Relaxed structures: P2/c ScNbO4(010) on P2/c InTaO4(010)

1 cell of ScNbO4(010) on 1 of InTaO4(010), with [100] along [100]; the film is strained by +1.5% and +0.4% in the plane and −0.7% along its normal. The learned potential PET-MAD placed the film on the substrate, for up to three pairs of terminations. DFT then relaxed up to 6 Å on each side of the interface, with the rest of the substrate held and the rest of the film rigid, and the same atoms of each slab alone.

The interface (8 In, 8 Nb, 64 O, 8 Sc and 8 Ta atoms), relaxed in r2SCAN+rVV10:
96
Lattice="4.8373 0 0 0.1197 5.1607 0 0 0 57.6" pbc="T T F"
O 3.59 0.309 6.691
O 1.304 2.278 6.692
In 4.924 3.875 7.229
Ta 2.445 1.293 7.81
O 3.54 2.853 8.329
O 1.474 4.894 8.329
O 3.467 0.305 9.478
O 1.427 2.276 9.476
Ta 2.508 3.87 9.924
In 0.03 1.29 10.73
O 3.744 3.086 11.104
O 1.271 4.654 11.103
O 3.685 0.511 12.458
O 1.212 2.07 12.458
In 0.09 3.87 12.799
Ta 2.449 1.29 13.659
O 3.526 2.906 14.071
O 1.491 4.835 14.071
O 3.466 0.326 15.251
O 1.431 2.255 15.251
Ta 2.508 3.87 15.664
In 0.03 1.29 16.523
O 3.745 3.091 16.864
O 1.272 4.65 16.864
O 3.685 0.511 18.24
O 1.212 2.07 18.24
In 0.09 3.87 18.581
Ta 2.449 1.29 19.44
O 3.526 2.906 19.853
O 1.491 4.835 19.853
O 3.466 0.326 21.033
O 1.431 2.255 21.033
Ta 2.508 3.87 21.445
In 0.03 1.29 22.305
O 3.745 3.091 22.646
O 1.272 4.65 22.646
O 3.685 0.511 24.013
O 1.211 2.074 24.013
In 4.926 3.872 24.357
Ta 2.448 1.293 25.204
O 3.526 2.905 25.627
O 1.488 4.842 25.627
O 3.461 0.325 26.8
O 1.433 2.263 26.8
Ta 2.506 3.874 27.229
In 4.865 1.295 28.044
O 3.756 3.107 28.421
O 1.256 4.642 28.42
O 3.692 0.471 29.743
O 1.2 2.12 29.742
Sc 4.925 3.875 30.105
Nb 2.447 1.296 30.885
O 3.541 2.898 31.299
O 1.469 4.856 31.299
O 3.473 0.32 32.509
O 1.415 2.276 32.508
Nb 2.502 3.878 32.927
Sc 4.862 1.299 33.686
O 3.766 3.068 34.068
O 1.241 4.689 34.068
O 3.704 0.491 35.348
O 1.183 2.107 35.348
Sc 4.922 3.879 35.73
Nb 2.443 1.299 36.491
O 3.532 2.901 36.917
O 1.474 4.857 36.917
O 3.472 0.321 38.121
O 1.414 2.277 38.121
Nb 2.503 3.879 38.547
Sc 4.862 1.299 39.308
O 3.764 3.071 39.689
O 1.243 4.687 39.689
O 3.704 0.491 40.979
O 1.183 2.107 40.979
Sc 4.922 3.879 41.361
Nb 2.443 1.299 42.122
O 3.532 2.901 42.548
O 1.474 4.857 42.548
O 3.472 0.321 43.752
O 1.414 2.277 43.751
Nb 2.503 3.879 44.178
Sc 4.862 1.299 44.938
O 3.764 3.071 45.32
O 1.243 4.687 45.32
O 3.698 0.473 46.575
O 1.186 2.124 46.574
Sc 4.924 3.879 47.003
Nb 2.446 1.302 47.695
O 3.557 2.849 48.183
O 1.444 4.919 48.182
O 3.501 0.262 49.331
O 1.373 2.354 49.326
Nb 2.494 3.888 49.89
Sc 4.855 1.31 50.285
O 3.634 2.863 50.935
O 1.357 4.915 50.936

The strained slab of P2/c ScNbO4(010) alone (8 Nb, 32 O and 8 Sc atoms), relaxed in r2SCAN+rVV10:
48
Lattice="4.8373 0 0 0.1197 5.1607 0 0 0 34.56" pbc="T T F"
O 3.583 0.288 6.678
O 1.303 2.321 6.677
Sc 4.922 3.885 7.31
Nb 2.443 1.304 7.725
O 3.567 2.848 8.278
O 1.438 4.922 8.278
O 3.497 0.276 9.435
O 1.389 2.331 9.434
Nb 2.504 3.884 9.908
Sc 4.863 1.302 10.611
O 3.762 3.06 11.031
O 1.246 4.706 11.032
O 3.704 0.494 12.294
O 1.184 2.11 12.294
Sc 4.923 3.882 12.676
Nb 2.444 1.302 13.437
O 3.533 2.904 13.863
O 1.475 4.861 13.863
O 3.473 0.324 15.067
O 1.415 2.28 15.067
Nb 2.504 3.882 15.493
Sc 4.863 1.302 16.254
O 3.764 3.075 16.636
O 1.243 4.69 16.636
O 3.704 0.494 17.925
O 1.184 2.11 17.925
Sc 4.923 3.882 18.307
Nb 2.444 1.302 19.068
O 3.533 2.904 19.494
O 1.475 4.861 19.494
O 3.473 0.324 20.698
O 1.415 2.28 20.698
Nb 2.504 3.882 21.124
Sc 4.863 1.302 21.885
O 3.764 3.075 22.266
O 1.243 4.69 22.266
O 3.699 0.476 23.521
O 1.186 2.128 23.52
Sc 4.925 3.882 23.95
Nb 2.446 1.306 24.641
O 3.557 2.852 25.129
O 1.445 4.922 25.128
O 3.502 0.265 26.277
O 1.373 2.357 26.272
Nb 2.494 3.892 26.836
Sc 4.855 1.314 27.231
O 3.634 2.866 27.881
O 1.358 4.919 27.882
